Relaxed crystal structures

La2TiWS6 (P4/mcc), relaxed in r2SCAN+rVV10:
{"group": "P4/mcc", "cell": {"a": 6.557, "c": 9.728}, "sites": [["La", "4f", 0, 0.5, 0.25], ["Ti", "2b", 0, 0, 0], ["W", "2d", 0.5, 0.5, 0], ["S", "2a", 0, 0, 0.25], ["S", "2c", 0.5, 0.5, 0.25], ["S", "8m", 0.1769, 0.3227, 0]]}

La2TiWS6 (P21/m), relaxed in r2SCAN+rVV10:
{"group": "P2_1/m", "cell": {"a": 7.811, "b": 3.765, "c": 13.482, "beta": 90.26}, "sites": [["W", "2e", 0.1177, 0.25, 0.0433], ["Ti", "2e", 0.6407, 0.25, 0.4487], ["La", "2e", 0.4174, 0.25, 0.8318], ["La", "2e", 0.9168, 0.25, 0.6682], ["S", "2e", 0.2935, 0.25, 0.2046], ["S", "2e", 0.7969, 0.25, 0.2904], ["S", "2e", 0.1653, 0.25, 0.495], ["S", "2e", 0.6736, 0.25, 0.0045], ["S", "2e", 0.0286, 0.25, 0.8778], ["S", "2e", 0.5313, 0.25, 0.615]]}

La2TiWS6 (P-1), no spin, relaxed in r2SCAN+rVV10:
{"group": "P-1", "cell": {"a": 7.932, "b": 7.356, "c": 13.468, "alpha": 89.95, "beta": 90.06, "gamma": 89.93}, "sites": [["W", "2i", 0.1258, 0.1547, 0.0415], ["W", "2i", 0.1295, 0.6019, 0.0423], ["Ti", "2i", 0.6465, 0.1235, 0.4489], ["Ti", "2i", 0.6457, 0.6277, 0.4483], ["La", "2i", 0.4231, 0.1233, 0.831], ["La", "2i", 0.4168, 0.6266, 0.8262], ["La", "2i", 0.9155, 0.1252, 0.6687], ["La", "2i", 0.9165, 0.6245, 0.6675], ["S", "2i", 0.2932, 0.1305, 0.2047], ["S", "2i", 0.2946, 0.6194, 0.2052], ["S", "2i", 0.7977, 0.122, 0.2905], ["S", "2i", 0.7955, 0.6294, 0.2897], ["S", "2i", 0.1638, 0.1252, 0.4949], ["S", "2i", 0.1652, 0.6246, 0.4952], ["S", "2i", 0.6804, 0.1222, 0.0041], ["S", "2i", 0.6588, 0.6252, 0.0054], ["S", "2i", 0.0111, 0.1239, 0.8829], ["S", "2i", 0.0414, 0.6205, 0.8756], ["S", "2i", 0.5332, 0.1235, 0.6141], ["S", "2i", 0.531, 0.6252, 0.6122]]}

La2TiWS6 (P-1), relaxed in r2SCAN+rVV10:
{"group": "P-1", "cell": {"a": 6.418, "b": 5.836, "c": 22.549, "alpha": 89.71, "beta": 98.38, "gamma": 90}, "sites": [["Ti", "2i", 0.125, 0.2406, -0.0002], ["Ti", "2i", 0.6242, 0.2452, 0.0001], ["S", "2i", 0.1575, 0.5784, 0.0637], ["S", "2i", 0.6593, 0.5753, 0.0642], ["S", "2i", 0.4105, 0.0787, 0.0694], ["S", "2i", 0.91, 0.0802, 0.0704], ["La", "2i", 0.2141, 0.3102, 0.1713], ["La", "2i", 0.7039, 0.8465, 0.1699], ["S", "2i", 0.7048, 0.3378, 0.2001], ["S", "2i", 0.2298, 0.819, 0.198], ["La", "2i", 0.8013, 0.3307, 0.328], ["La", "2i", 0.2774, 0.8147, 0.3251], ["S", "2i", 0.2513, 0.3165, 0.2995], ["S", "2i", 0.7854, 0.8367, 0.2993], ["S", "2i", 0.087, 0.5949, 0.4281], ["S", "2i", 0.5848, 0.5725, 0.42], ["S", "2i", 0.3469, 0.0695, 0.4391], ["S", "2i", 0.8442, 0.09, 0.445], ["W", "2i", 0.1506, 0.3, 0.5018], ["W", "2i", 0.6015, 0.298, 0.5011]]}

La2TiWS6 (P21), relaxed in r2SCAN+rVV10:
{"group": "P2_1", "cell": {"a": 3.761, "b": 13.479, "c": 7.827, "beta": 90.18}, "sites": [["La", "2a", 0.2453, 0, 0.335], ["La", "2a", 0.246, 0.1616, 0.8307], ["Ti", "2a", 0.2849, 0.7828, 0.6249], ["W", "2a", 0.2728, 0.3759, 0.1181], ["S", "2a", 0.2255, 0.2113, 0.2206], ["S", "2a", 0.2322, 0.9472, 0.7217], ["S", "2a", 0.2423, 0.8267, 0.0821], ["S", "2a", 0.2471, 0.3364, 0.5834], ["S", "2a", 0.2583, 0.6216, 0.4534], ["S", "2a", 0.2595, 0.5368, 0.9566]]}

La2TiWS6 (P1), relaxed in r2SCAN+rVV10:
{"group": "P1", "cell": {"a": 25.505, "b": 5.846, "c": 18.677, "alpha": 87.16, "beta": 37.33, "gamma": 83.21}, "sites": [["W", "1a", 0.008, 0.296, 0], ["W", "1a", 0.0699, 0.6578, 0.005], ["W", "1a", 0.1302, 0.2295, -0.0053], ["W", "1a", 0.192, 0.5911, 0.0016], ["W", "1a", 0.2697, 0.1631, -0.0023], ["W", "1a", 0.3304, 0.5347, 0.0053], ["W", "1a", 0.3846, 0.1049, 0.0026], ["W", "1a", 0.4458, 0.4785, 0.0075], ["Ti", "1a", 0.5159, 1.0312, 0.0047], ["Ti", "1a", 0.5884, 0.4682, 0.0002], ["Ti", "1a", 0.6598, 0.9086, -0.0015], ["Ti", "1a", 0.7293, 0.3829, 0.0073], ["Ti", "1a", 0.7904, 0.8839, 0.009], ["Ti", "1a", 0.8531, 0.3118, 0.0118], ["Ti", "1a", 0.9371, 0.7464, 0.0087], ["Ti", "1a", 0.5544, 0.5058, 0.3732], ["La", "1a", 0.6746, 0.9596, 0.3402], ["La", "1a", 0.7827, 0.3685, 0.3489], ["La", "1a", 0.8913, 0.8261, 0.3546], ["La", "1a", 1.0141, 0.2648, 0.3407], ["La", "1a", 0.1229, 0.6999, 0.3497], ["La", "1a", 0.2351, 0.1512, 0.353], ["La", "1a", 0.3521, 0.6014, 0.3484], ["La", "1a", 0.4738, 0.0196, 0.331], ["La", "1a", 0.4865, 0.5029, 0.6531], ["La", "1a", 0.5984, 0.9363, 0.6597], ["La", "1a", 0.7088, 0.353, 0.6702], ["La", "1a", 0.8281, 0.8133, 0.6608], ["La", "1a", 0.9365, 0.2715, 0.6664], ["La", "1a", 0.0485, 0.6834, 0.6724], ["La", "1a", 0.1683, 0.1383, 0.6644], ["La", "1a", 0.2966, 0.6079, 0.6435], ["S", "1a", 0.9196, 0.6096, 0.1478], ["S", "1a", -0.0032, 0.0552, 0.1235], ["S", "1a", 0.0463, 0.5184, 0.1517], ["S", "1a", 0.1335, 1.0013, 0.1075], ["S", "1a", 0.1796, 0.4819, 0.1422], ["S", "1a", 0.2555, 0.925, 0.1224], ["S", "1a", 0.299, 0.4027, 0.1589], ["S", "1a", 0.3838, 0.8689, 0.1207], ["S", "1a", 0.4391, 0.3514, 0.1403], ["S", "1a", 0.5136, 0.8165, 0.1318], ["S", "1a", 0.5893, 0.2745, 0.1181], ["S", "1a", 0.6525, 0.7453, 0.1284], ["S", "1a", 0.7047, 0.2229, 0.1551], ["S", "1a", 0.793, 0.6747, 0.1253], ["S", "1a", 0.8622, 0.1441, 0.1273], ["S", "1a", 0.5364, 0.1613, 0.862], ["S", "1a", 0.4578, 0.7182, 0.8849], ["S", "1a", 0.4162, 0.2388, 0.8497], ["S", "1a", 0.3263, 0.7575, 0.8926], ["S", "1a", 0.2818, 0.2737, 0.857], ["S", "1a", 0.2043, 0.8278, 0.8777], ["S", "1a", 0.1553, 0.3655, 0.8482], ["S", "1a", 0.0706, 0.9039, 0.8884], ["S", "1a", 1.0052, 0.4269, 0.8756], ["S", "1a", 0.9361, 0.9654, 0.8863], ["S", "1a", 0.8714, 0.5066, 0.8748], ["S", "1a", 0.8009, 0.0397, 0.8766], ["S", "1a", 0.7377, 0.562, 0.87], ["S", "1a", 0.664, 0.1076, 0.8694], ["S", "1a", 0.5855, 0.644, 0.8863], ["S", "1a", 0.6446, 0.4588, 0.3926], ["S", "1a", 0.7523, 0.8905, 0.4031], ["S", "1a", 0.8609, 0.326, 0.4091], ["S", "1a", 0.9793, 0.7776, 0.4002], ["S", "1a", 0.0898, 0.2123, 0.4047], ["S", "1a", 0.2028, 0.6614, 0.4089], ["S", "1a", 0.3169, 0.106, 0.4028], ["S", "1a", 0.4455, 0.5338, 0.3842], ["S", "1a", 0.5289, 0.9727, 0.5978], ["S", "1a", 0.6329, 0.4243, 0.6049], ["S", "1a", 0.7451, 0.8495, 0.6093], ["S", "1a", 0.8618, 0.303, 0.6011], ["S", "1a", 0.9726, 0.7523, 0.6075], ["S", "1a", 0.0827, 0.1828, 0.6112], ["S", "1a", 0.2006, 0.6328, 0.607], ["S", "1a", 0.3162, 0.0762, 0.5904], ["S", "1a", 0.5384, 0.9042, 0.3986], ["S", "1a", 0.4408, 0.4087, 0.5648]]}

La2TiWS6 (P-1), relaxed in r2SCAN+rVV10:
{"group": "P-1", "cell": {"a": 23.95, "b": 5.86, "c": 12.967, "alpha": 98.69, "beta": 109.85, "gamma": 95.49}, "sites": [["W", "2i", 0.0399, 0.3101, -0.0094], ["W", "2i", 0.1051, 0.7337, -0.0193], ["W", "2i", 0.1583, 0.3436, -0.0341], ["W", "2i", 0.223, 0.7663, -0.044], ["Ti", "2i", 0.2878, 0.3637, -0.0633], ["Ti", "2i", 0.3707, 0.8523, -0.0769], ["Ti", "2i", 0.437, 0.3689, -0.0954], ["Ti", "2i", 0.4967, 0.8607, -0.1325], ["La", "2i", 0.3663, 0.0903, 0.2511], ["La", "2i", 0.2576, 0.5138, 0.3046], ["La", "2i", 0.1437, 0.9937, 0.3266], ["La", "2i", 0.0235, 0.4443, 0.3406], ["La", "2i", 0.9065, 0.9093, 0.3639], ["La", "2i", 0.7839, 0.3842, 0.3747], ["La", "2i", 0.6619, 0.8124, 0.4063], ["La", "2i", 0.5542, 0.2885, 0.4521], ["S", "2i", 0.0627, 0.6627, 0.1233], ["S", "2i", 0.1271, 0.1517, 0.0962], ["S", "2i", 0.1977, 0.6844, 0.1103], ["S", "2i", 0.2541, 0.1897, 0.0661], ["S", "2i", 0.3271, 0.721, 0.0567], ["S", "2i", 0.3976, 0.2404, 0.0444], ["S", "2i", 0.466, 0.7452, 0.0209], ["S", "2i", 1.008, 0.8723, 0.8896], ["S", "2i", 0.0647, 0.3886, 0.8355], ["S", "2i", 0.135, 0.9284, 0.8528], ["S", "2i", 0.1944, 0.4153, 0.8158], ["S", "2i", 0.2698, 0.9482, 0.8345], ["S", "2i", 0.3319, 0.4622, 0.8021], ["S", "2i", 0.4, 0.982, 0.7828], ["S", "2i", 0.4593, 0.4892, 0.7489], ["S", "2i", 0.5244, 1.023, 0.7331], ["S", "2i", 0.3736, 0.5959, 0.314], ["S", "2i", 0.2688, 0.0512, 0.3526], ["S", "2i", 0.1521, 0.5106, 0.3765], ["S", "2i", 0.0366, 0.9758, 0.3921], ["S", "2i", 0.9183, 0.4344, 0.4152], ["S", "2i", 0.7981, 0.9067, 0.4315], ["S", "2i", 0.6837, 0.35, 0.457], ["S", "2i", 0.5665, 0.8032, 0.5086]]}

La2TiWS6 (P-1), relaxed in r2SCAN+rVV10:
{"group": "P-1", "cell": {"a": 8.964, "b": 5.817, "c": 35.055, "alpha": 90.11, "beta": 92, "gamma": 71.32}, "sites": [["Ti", "1a", 0, 0, 0], ["Ti", "1b", 0, 0, 0.5], ["Ti", "2i", 0.2053, 0.4063, -0.001], ["Ti", "2i", 0.3807, 0.8001, -0.0022], ["Ti", "2i", 0.014, -0.0272, 0.4124], ["W", "2i", 0.203, 0.4595, 0.4166], ["W", "2i", 0.393, 0.7667, 0.4162], ["W", "2i", 0.5553, 0.2776, 0.4185], ["W", "2i", 0.7395, 0.5962, 0.4185], ["La", "2i", 0.0528, 0.0384, 0.1081], ["La", "2i", 0.3829, 0.4039, 0.1042], ["La", "2i", 0.7317, 0.7126, 0.1139], ["La", "2i", 0.3898, 0.8949, 0.2071], ["La", "2i", 0.7512, 0.2107, 0.2087], ["La", "2i", 0.0858, 0.0526, 0.2991], ["La", "2i", 0.4073, 0.3875, 0.3016], ["La", "2i", 0.7662, 0.6944, 0.3132], ["S", "2i", 0.0079, 0.3323, 0.0406], ["S", "2i", 0.2042, 0.7329, 0.0429], ["S", "2i", 0.408, 0.123, 0.0384], ["S", "2i", 0.5964, 0.539, 0.0436], ["S", "2i", 0.8139, 0.9253, 0.0441], ["S", "2i", 0.0662, 0.5423, 0.1292], ["S", "2i", 0.387, 0.8975, 0.1256], ["S", "2i", 0.7228, 0.2202, 0.1276], ["S", "2i", 0.0718, 0.0472, 0.2161], ["S", "2i", 0.4167, 0.3813, 0.2153], ["S", "2i", 0.7248, 0.723, 0.1994], ["S", "2i", 0.0745, 0.5519, 0.2861], ["S", "2i", 0.4275, 0.8793, 0.288], ["S", "2i", 0.7495, 0.2046, 0.2911], ["S", "2i", -0.0294, 0.3718, 0.3776], ["S", "2i", 0.195, 0.7475, 0.368], ["S", "2i", 0.3748, 0.1502, 0.3769], ["S", "2i", 0.5651, 0.5513, 0.3689], ["S", "2i", 0.7638, 0.9554, 0.3817], ["S", "2i", -0.0185, 0.6696, 0.4556], ["S", "2i", 0.1927, 0.0843, 0.4545], ["S", "2i", 0.3841, 0.4928, 0.4658], ["S", "2i", 0.5743, 0.8974, 0.457], ["S", "2i", 0.7844, 0.2653, 0.459]]}

La2TiWS6 (P21), relaxed in r2SCAN+rVV10:
{"group": "P2_1", "cell": {"a": 6.315, "b": 5.724, "c": 11.463, "beta": 98.67}, "sites": [["La", "2a", 0.0345, 0, 0.157], ["La", "2a", 0.4581, 0.9687, 0.8442], ["Ti", "2a", 0.1266, 0.0634, 0.4995], ["W", "2a", 0.3766, 0.5642, 0.5016], ["S", "2a", 0.0261, 0.4927, 0.0993], ["S", "2a", 0.0895, 0.7316, 0.3694], ["S", "2a", 0.1646, 0.7312, 0.6412], ["S", "2a", 0.3399, 0.2367, 0.3601], ["S", "2a", 0.4129, 0.2367, 0.6317], ["S", "2a", 0.4705, 0.4736, 0.9016]]}
